Relaxed structures from a DFT study of interstitial H at the As core of the 30° Shockley partial in GaAs (F-43m)

They can include metastable forms and reference structures, such as a clean host or a free molecule. Learned potentials proposed many of the starting structures, and made any amorphous part.

The defect in the dipole's cell (As288Ga288H, charge -1), relaxed in r2SCAN:
577
Lattice="21.4436 -19.6645 0.9696 20.3312 19.6645 -0.8532 0 0 16.0337" pbc="T T T"
As 12.518 9.444 -0.366
Ga 28.726 10.223 -0.288
As 17.201 6.13 -0.183
As 24.155 6.12 -0.153
Ga 19.518 6.938 -0.151
Ga 26.46 6.934 -0.207
As 19.493 9.392 -0.166
As 26.43 9.385 -0.211
Ga 14.846 10.235 -0.236
Ga 21.808 10.204 -0.16
As 14.868 12.691 -0.21
Ga 24.117 13.474 -0.152
As 21.918 2.848 -0.068
Ga 17.268 3.677 -0.11
Ga 24.221 3.667 -0.097
Ga 9.96 3.764 -0.111
As 21.808 12.658 -0.125
Ga 17.197 13.495 -0.135
As 24.138 15.925 -0.078
Ga 22.028 0.396 0.048
As 17.258 15.948 -0.05
Ga 19.588 16.779 -0.023
Ga 15.21 0.413 0.068
As 17.564 -3.688 0.218
Ga 26.864 -2.858 0.234
As 12.971 -0.474 0.156
Ga 12.992 -2.924 0.293
As 31.646 -3.583 0.391
Ga 10.732 -6.302 0.472
Ga 31.627 -6.065 0.489
As 10.758 -3.896 0.482
As 8.395 -7.009 0.595
Ga 6.101 -2.906 0.723
Ga 34.003 -2.806 0.857
As 6.137 -0.442 0.863
Ga 3.904 0.443 0.962
As 41.227 -0.424 1.094
Ga 38.938 0.411 1.155
As 4.22 2.881 1.186
Ga 6.614 3.652 1.211
H 9.146 4.092 1.236
As 34.164 -0.364 1.275
As 6.667 6.122 1.335
Ga 34.49 3.747 1.501
As 34.53 6.189 1.532
Ga 9.016 6.933 1.489
Ga 11.33 10.26 1.61
As 11.569 2.732 1.73
As 32.191 2.995 1.672
As 13.696 6.114 1.709
Ga 29.911 6.995 1.669
As 29.895 9.433 1.692
As 9.606 -0.61 1.781
Ga 27.681 3.677 1.848
As 27.625 6.133 1.788
Ga 16.012 6.94 1.803
As 16.007 9.4 1.781
As 22.966 9.387 1.841
Ga 18.329 10.211 1.837
Ga 25.275 10.2 1.802
As 25.268 12.651 1.833
As 18.443 2.855 1.923
As 25.385 2.854 1.911
Ga 13.809 3.645 1.864
Ga 20.751 3.667 1.925
As 20.685 6.121 1.862
Ga 22.996 6.934 1.852
As 18.344 12.668 1.872
Ga 20.663 13.485 1.891
As 30.044 -0.408 1.952
Ga 25.522 0.401 2.009
As 20.713 15.941 1.974
Ga 23.029 16.772 1.956
As 16.283 -0.419 2.126
As 23.222 -0.423 2.051
Ga 11.829 0.362 2.134
Ga 18.578 0.406 2.079
As 18.728 -16.79 2.203
Ga 21.041 -15.961 2.167
As 21.113 -13.506 2.242
Ga 23.437 -12.692 2.247
As 21.047 -3.688 2.193
Ga 16.411 -2.87 2.225
Ga 23.359 -2.874 2.192
Ga 16.502 -12.671 2.307
As 16.506 -10.221 2.333
As 23.457 -10.233 2.281
Ga 18.816 -9.408 2.287
Ga 25.785 -9.422 2.321
As 18.793 -6.955 2.274
As 25.773 -6.962 2.301
Ga 21.106 -6.141 2.255
As 14.12 -3.71 2.317
As 28.054 -3.677 2.282
Ga 30.375 -2.821 2.318
Ga 14.161 -6.16 2.355
Ga 28.097 -6.134 2.372
Ga 9.563 -2.997 2.413
Ga 32.171 0.654 2.373
As 30.453 -10.246 2.473
Ga 11.88 -9.441 2.466
As 11.865 -7 2.497
As 32.798 -6.928 2.53
Ga 7.24 -6.201 2.615
As 7.259 -3.76 2.671
Ga 7.501 0.405 2.744
Ga 35.14 -6.147 2.753
As 35.194 -3.689 2.84
Ga 37.55 -2.889 2.933
As 2.833 -0.429 2.971
Ga 0.551 0.418 3.031
As 37.791 -0.436 3.142
Ga 35.509 0.366 3.24
As 7.801 2.811 3.241
As 35.616 2.856 3.456
As 10.173 6.049 3.544
Ga 10.205 3.548 3.559
Ga 33.382 6.989 3.557
As 12.498 9.397 3.639
Ga 31.084 3.846 3.686
As 31.053 6.26 3.677
Ga 12.494 6.915 3.682
Ga 28.741 10.221 3.718
As 28.842 2.86 3.84
As 17.198 6.123 3.825
Ga 26.468 6.946 3.798
As 19.496 9.392 3.842
As 26.436 9.396 3.796
Ga 14.827 10.215 3.771
Ga 21.811 10.208 3.849
As 14.849 12.68 3.801
As 14.984 2.849 3.902
As 21.923 2.851 3.94
Ga 17.289 3.669 3.926
Ga 24.223 3.669 3.91
As 24.163 6.123 3.853
Ga 19.515 6.937 3.858
As 21.821 12.664 3.882
Ga 17.181 13.485 3.878
Ga 24.135 13.484 3.855
As 24.185 15.942 3.927
Ga 22.064 0.4 4.047
Ga 28.914 0.379 3.978
As 17.236 15.942 3.97
Ga 19.564 16.773 3.991
As 19.771 -0.42 4.072
As 26.629 -0.423 4.057
Ga 15.076 0.402 4.112
As 22.182 -16.785 4.164
Ga 17.578 -15.965 4.225
Ga 24.515 -15.962 4.16
As 17.581 -3.693 4.225
As 24.534 -3.695 4.219
Ga 19.882 -2.871 4.19
As 12.765 -0.474 4.248
As 17.643 -13.506 4.294
As 24.598 -13.505 4.251
Ga 19.956 -12.686 4.255
Ga 26.942 -12.704 4.296
As 19.97 -10.229 4.287
As 26.961 -10.235 4.336
Ga 22.288 -9.415 4.281
As 15.332 -6.967 4.345
As 22.27 -6.96 4.268
Ga 17.635 -6.144 4.282
Ga 24.591 -6.149 4.289
Ga 12.956 -2.908 4.327
Ga 26.851 -2.867 4.251
As 13.053 -10.241 4.437
Ga 15.353 -9.413 4.35
Ga 29.292 -9.404 4.446
As 29.301 -6.93 4.403
As 31.662 -3.582 4.396
Ga 10.675 -6.142 4.489
Ga 31.632 -6.066 4.495
As 10.643 -3.666 4.505
As 8.389 -6.997 4.604
Ga 6.174 -2.906 4.722
As 6.419 -0.446 4.817
Ga 34.042 -2.845 4.85
Ga 4.095 0.413 4.931
Ga 32.257 0.649 4.857
As 41.152 -0.427 5.123
Ga 38.866 0.414 5.198
As 4.251 2.87 5.183
Ga 6.609 3.658 5.236
As 34.38 -0.432 5.27
As 6.657 6.125 5.342
Ga 34.509 3.753 5.479
As 34.537 6.193 5.541
Ga 9.005 6.907 5.514
As 32.228 2.974 5.634
Ga 11.331 10.247 5.614
As 11.396 2.776 5.732
As 13.681 6.105 5.728
Ga 29.907 7.003 5.707
As 29.894 9.438 5.713
Ga 13.729 3.639 5.843
Ga 27.672 3.681 5.827
As 27.621 6.137 5.797
Ga 16.01 6.928 5.811
As 16 9.39 5.786
As 22.965 9.385 5.849
Ga 18.325 10.203 5.842
Ga 25.274 10.195 5.812
As 25.262 12.644 5.847
As 30.245 -0.351 5.946
As 18.462 2.853 5.944
As 25.378 2.854 5.921
Ga 20.765 3.668 5.941
As 20.688 6.121 5.869
Ga 22.998 6.933 5.857
As 18.345 12.661 5.875
Ga 20.665 13.483 5.893
Ga 23.036 16.778 5.947
Ga 25.484 0.401 6.047
As 20.72 15.939 5.97
As 16.316 -0.427 6.085
As 23.196 -0.425 6.079
Ga 18.605 0.403 6.056
As 18.714 -16.788 6.215
Ga 21.032 -15.958 6.177
As 21.043 -3.689 6.209
Ga 16.419 -2.877 6.223
Ga 23.354 -2.876 6.204
As 21.109 -13.503 6.251
Ga 16.507 -12.666 6.314
Ga 23.434 -12.683 6.253
As 16.507 -10.217 6.347
As 23.457 -10.226 6.287
Ga 18.816 -9.406 6.298
Ga 25.786 -9.416 6.327
As 18.791 -6.954 6.29
As 25.781 -6.954 6.307
Ga 21.103 -6.142 6.267
As 14.131 -3.724 6.309
As 28.077 -3.658 6.286
Ga 30.403 -2.785 6.316
Ga 11.645 0.387 6.299
Ga 11.88 -9.445 6.441
As 11.869 -7.005 6.439
Ga 14.169 -6.17 6.357
Ga 28.108 -6.121 6.377
As 30.456 -10.272 6.472
As 32.792 -6.938 6.539
Ga 7.234 -6.215 6.633
Ga 9.53 -3.008 6.63
As 7.231 -3.777 6.715
Ga 35.131 -6.151 6.771
As 35.176 -3.691 6.874
As 2.871 -0.42 6.906
Ga 7.358 0.432 6.944
Ga 37.526 -2.881 6.953
Ga 0.582 0.418 6.984
As 37.704 -0.421 7.196
As 9.526 -0.616 7.263
Ga 35.411 0.443 7.33
As 7.768 2.851 7.274
As 35.596 2.901 7.475
As 10.159 6.074 7.582
Ga 33.375 6.994 7.565
As 12.496 9.402 7.65
Ga 10.166 3.591 7.653
Ga 31.088 3.728 7.672
As 31.073 6.18 7.675
Ga 12.492 6.925 7.701
Ga 28.728 10.221 7.728
As 28.816 2.884 7.838
As 17.198 6.129 7.834
Ga 26.461 6.934 7.81
As 26.431 9.385 7.806
Ga 14.83 10.21 7.779
As 14.857 12.672 7.806
Ga 29.002 0.44 7.91
As 14.951 2.85 7.884
Ga 17.263 3.678 7.917
Ga 24.224 3.668 7.924
As 24.156 6.12 7.864
Ga 19.518 6.937 7.865
As 19.491 9.391 7.851
Ga 21.807 10.204 7.857
As 21.809 12.658 7.892
Ga 17.188 13.484 7.881
Ga 24.119 13.475 7.864
As 24.141 15.928 7.937
As 26.702 -0.408 8.032
As 21.922 2.848 7.958
As 17.252 15.94 7.966
Ga 19.582 16.774 7.992
As 19.731 -0.419 8.097
Ga 15.219 0.412 8.091
Ga 22.031 0.395 8.069
As 22.192 -16.786 8.16
Ga 17.574 -15.96 8.237
Ga 24.525 -15.961 8.163
As 17.566 -3.688 8.243
As 24.545 -3.687 8.224
Ga 19.871 -2.87 8.203
Ga 26.862 -2.856 8.249
As 12.974 -0.456 8.192
As 17.642 -13.502 8.303
As 24.594 -13.504 8.252
Ga 19.955 -12.684 8.264
Ga 26.934 -12.704 8.31
As 19.973 -10.228 8.295
As 26.957 -10.237 8.343
Ga 22.29 -9.412 8.289
As 22.276 -6.956 8.275
Ga 17.624 -6.141 8.295
Ga 24.597 -6.143 8.294
Ga 12.993 -2.916 8.322
As 13.032 -10.221 8.447
Ga 15.342 -9.413 8.363
Ga 29.292 -9.42 8.449
As 15.317 -6.962 8.364
As 29.297 -6.941 8.407
As 31.645 -3.587 8.407
Ga 10.735 -6.305 8.49
Ga 31.626 -6.071 8.504
As 10.762 -3.897 8.501
As 8.398 -7.012 8.611
Ga 6.104 -2.902 8.735
Ga 34.001 -2.81 8.873
As 6.142 -0.429 8.871
Ga 3.904 0.441 8.974
As 41.221 -0.427 9.107
Ga 38.933 0.409 9.169
As 4.218 2.883 9.203
As 34.163 -0.367 9.292
Ga 6.588 3.682 9.267
As 6.639 6.142 9.368
Ga 34.489 3.747 9.518
As 34.53 6.189 9.549
Ga 8.989 6.922 9.55
Ga 11.33 10.25 9.627
As 32.191 2.994 9.689
As 13.69 6.126 9.737
Ga 29.913 6.995 9.687
As 29.896 9.434 9.71
As 9.583 -0.621 9.789
As 11.415 2.815 9.758
Ga 13.736 3.667 9.848
As 27.627 6.133 9.806
Ga 16.016 6.94 9.822
As 16.002 9.398 9.799
Ga 25.274 10.199 9.819
As 25.267 12.649 9.849
As 18.428 2.855 9.949
As 25.389 2.854 9.93
Ga 20.743 3.667 9.947
Ga 27.685 3.677 9.866
As 20.684 6.12 9.878
Ga 22.996 6.933 9.868
As 22.965 9.385 9.857
Ga 18.327 10.208 9.853
As 18.341 12.665 9.888
Ga 20.661 13.483 9.906
As 30.045 -0.408 9.968
Ga 25.524 0.401 10.027
As 20.709 15.939 9.988
Ga 23.025 16.771 9.969
As 23.225 -0.424 10.069
Ga 11.765 0.403 10.124
Ga 18.575 0.407 10.1
As 18.721 -16.791 10.214
Ga 21.03 -15.959 10.173
As 21.049 -3.69 10.212
Ga 16.409 -2.865 10.247
Ga 23.361 -2.875 10.209
As 16.277 -0.412 10.155
As 21.109 -13.504 10.256
Ga 16.503 -12.672 10.324
Ga 23.432 -12.686 10.262
As 23.453 -10.229 10.294
Ga 18.817 -9.409 10.304
Ga 25.78 -9.418 10.335
As 18.795 -6.956 10.293
As 25.771 -6.959 10.314
Ga 21.108 -6.142 10.273
As 14.114 -3.695 10.347
As 28.053 -3.675 10.294
Ga 30.375 -2.821 10.332
As 16.508 -10.223 10.351
Ga 14.158 -6.15 10.379
Ga 28.094 -6.13 10.38
Ga 9.559 -3.007 10.432
Ga 32.172 0.654 10.39
As 30.451 -10.26 10.487
Ga 11.881 -9.439 10.484
As 11.865 -6.996 10.517
As 32.795 -6.936 10.545
Ga 7.239 -6.205 10.629
As 7.255 -3.765 10.682
Ga 35.137 -6.153 10.769
Ga 7.488 0.419 10.762
As 35.192 -3.694 10.855
Ga 37.548 -2.892 10.949
As 2.827 -0.43 10.98
Ga 0.545 0.416 11.042
As 37.791 -0.438 11.158
Ga 35.509 0.366 11.256
As 7.788 2.831 11.261
As 35.616 2.855 11.472
As 10.163 6.07 11.587
Ga 33.383 6.989 11.575
Ga 10.173 3.575 11.722
Ga 31.086 3.846 11.704
As 31.054 6.261 11.694
Ga 12.491 6.927 11.715
As 12.497 9.405 11.661
Ga 28.741 10.224 11.734
As 17.196 6.123 11.841
Ga 26.468 6.947 11.815
As 26.436 9.397 11.813
Ga 14.828 10.217 11.792
As 14.85 12.682 11.819
As 14.9 2.862 11.912
As 28.845 2.86 11.858
Ga 17.235 3.668 11.933
Ga 24.224 3.669 11.926
As 24.163 6.123 11.87
Ga 19.516 6.934 11.874
As 19.493 9.389 11.858
Ga 21.809 10.205 11.865
As 21.818 12.661 11.898
Ga 17.181 13.486 11.895
Ga 24.131 13.481 11.871
As 24.177 15.937 11.942
Ga 28.917 0.379 11.995
As 21.923 2.85 11.955
As 17.236 15.942 11.987
Ga 19.564 16.773 12.007
As 19.771 -0.421 12.09
As 26.631 -0.423 12.074
Ga 15.045 0.418 12.127
Ga 22.064 0.399 12.063
As 22.161 -16.785 12.168
Ga 17.577 -15.966 12.24
Ga 24.482 -15.953 12.167
As 17.582 -3.692 12.242
As 24.536 -3.696 12.236
Ga 19.883 -2.872 12.206
As 17.643 -13.507 12.31
As 24.586 -13.498 12.267
Ga 19.955 -12.687 12.272
Ga 26.924 -12.687 12.337
As 19.971 -10.23 12.304
Ga 22.289 -9.415 12.3
As 22.271 -6.96 12.285
Ga 17.636 -6.143 12.299
Ga 24.593 -6.15 12.307
Ga 12.933 -2.858 12.339
Ga 26.852 -2.867 12.266
As 12.713 -0.404 12.264
As 26.953 -10.222 12.352
Ga 15.354 -9.414 12.366
As 15.333 -6.967 12.36
As 29.298 -6.916 12.409
As 31.662 -3.579 12.411
As 13.054 -10.241 12.454
Ga 29.282 -9.385 12.452
Ga 10.674 -6.134 12.508
Ga 31.633 -6.062 12.509
As 10.635 -3.656 12.528
As 8.388 -6.993 12.621
Ga 6.165 -2.916 12.73
As 6.402 -0.464 12.817
Ga 34.043 -2.844 12.866
Ga 4.083 0.412 12.941
Ga 32.258 0.65 12.874
As 41.153 -0.427 13.139
Ga 38.867 0.413 13.214
As 4.192 2.871 13.177
Ga 6.527 3.659 13.228
As 34.382 -0.43 13.287
As 6.654 6.132 13.357
Ga 34.513 3.752 13.497
Ga 8.992 6.984 13.521
As 34.539 6.192 13.558
Ga 11.332 10.265 13.633
As 32.23 2.975 13.652
As 13.693 6.114 13.745
Ga 29.906 7.004 13.724
As 29.893 9.441 13.73
Ga 27.673 3.682 13.844
As 27.621 6.137 13.814
Ga 16.017 6.933 13.828
As 16.004 9.395 13.806
Ga 25.273 10.196 13.829
As 11.281 2.867 13.931
As 18.446 2.854 13.942
As 25.379 2.853 13.937
Ga 13.659 3.643 13.888
Ga 20.753 3.667 13.947
As 20.686 6.12 13.885
Ga 22.997 6.932 13.874
As 22.964 9.384 13.865
Ga 18.328 10.206 13.859
As 25.261 12.644 13.864
As 18.347 12.663 13.892
Ga 20.666 13.484 13.91
As 30.246 -0.351 13.963
As 20.72 15.94 13.987
Ga 23.036 16.778 13.965
As 16.303 -0.422 14.091
As 23.197 -0.426 14.095
Ga 18.593 0.405 14.066
Ga 25.485 0.4 14.064
As 18.712 -16.788 14.231
Ga 21.028 -15.958 14.193
As 21.044 -3.69 14.225
Ga 16.412 -2.873 14.234
Ga 23.355 -2.877 14.221
As 21.106 -13.503 14.269
Ga 16.509 -12.668 14.33
Ga 23.429 -12.683 14.276
As 23.457 -10.225 14.306
Ga 18.818 -9.407 14.316
As 18.793 -6.955 14.306
As 25.781 -6.951 14.326
Ga 21.105 -6.143 14.285
As 14.123 -3.714 14.308
As 28.078 -3.657 14.302
Ga 30.405 -2.784 14.332
Ga 11.602 0.448 14.348
As 16.509 -10.219 14.363
Ga 25.786 -9.412 14.351
Ga 14.165 -6.163 14.364
Ga 28.108 -6.118 14.393
As 30.443 -10.216 14.475
Ga 11.88 -9.443 14.457
As 11.868 -7.003 14.456
As 32.794 -6.923 14.555
Ga 7.231 -6.21 14.65
As 7.226 -3.773 14.73
Ga 9.523 -2.99 14.655
Ga 35.135 -6.143 14.788
As 35.179 -3.685 14.891
As 2.873 -0.422 14.925
Ga 7.312 0.417 14.944
Ga 37.53 -2.877 14.971
Ga 0.585 0.418 15.002
As 37.708 -0.418 15.214
As 7.672 2.813 15.189
As 9.502 -0.603 15.293
Ga 35.413 0.444 15.347
As 35.6 2.901 15.494
As 10.199 6.21 15.523
Ga 33.375 6.994 15.581
Ga 31.088 3.728 15.689
As 31.073 6.18 15.692
Ga 12.518 6.979 15.7
Ga 29.002 0.44 15.927
As 14.964 2.852 15.892
As 28.816 2.884 15.855
As 26.702 -0.41 16.05
As 19.727 -0.418 16.106
As 22.184 -16.786 16.178
Ga 24.515 -15.965 16.188
As 24.545 -3.687 16.242
Ga 19.868 -2.869 16.215
Ga 17.579 -15.96 16.258
As 17.643 -13.503 16.322
As 24.596 -13.507 16.269
Ga 19.956 -12.685 16.284
Ga 26.939 -12.708 16.333
As 19.975 -10.229 16.314
Ga 22.292 -9.413 16.31
As 22.277 -6.958 16.294
Ga 17.623 -6.141 16.308
Ga 24.598 -6.143 16.315
As 26.96 -10.238 16.362
Ga 15.342 -9.412 16.376
As 15.316 -6.962 16.371
As 29.296 -6.929 16.427
As 13.032 -10.221 16.462
Ga 29.29 -9.403 16.474
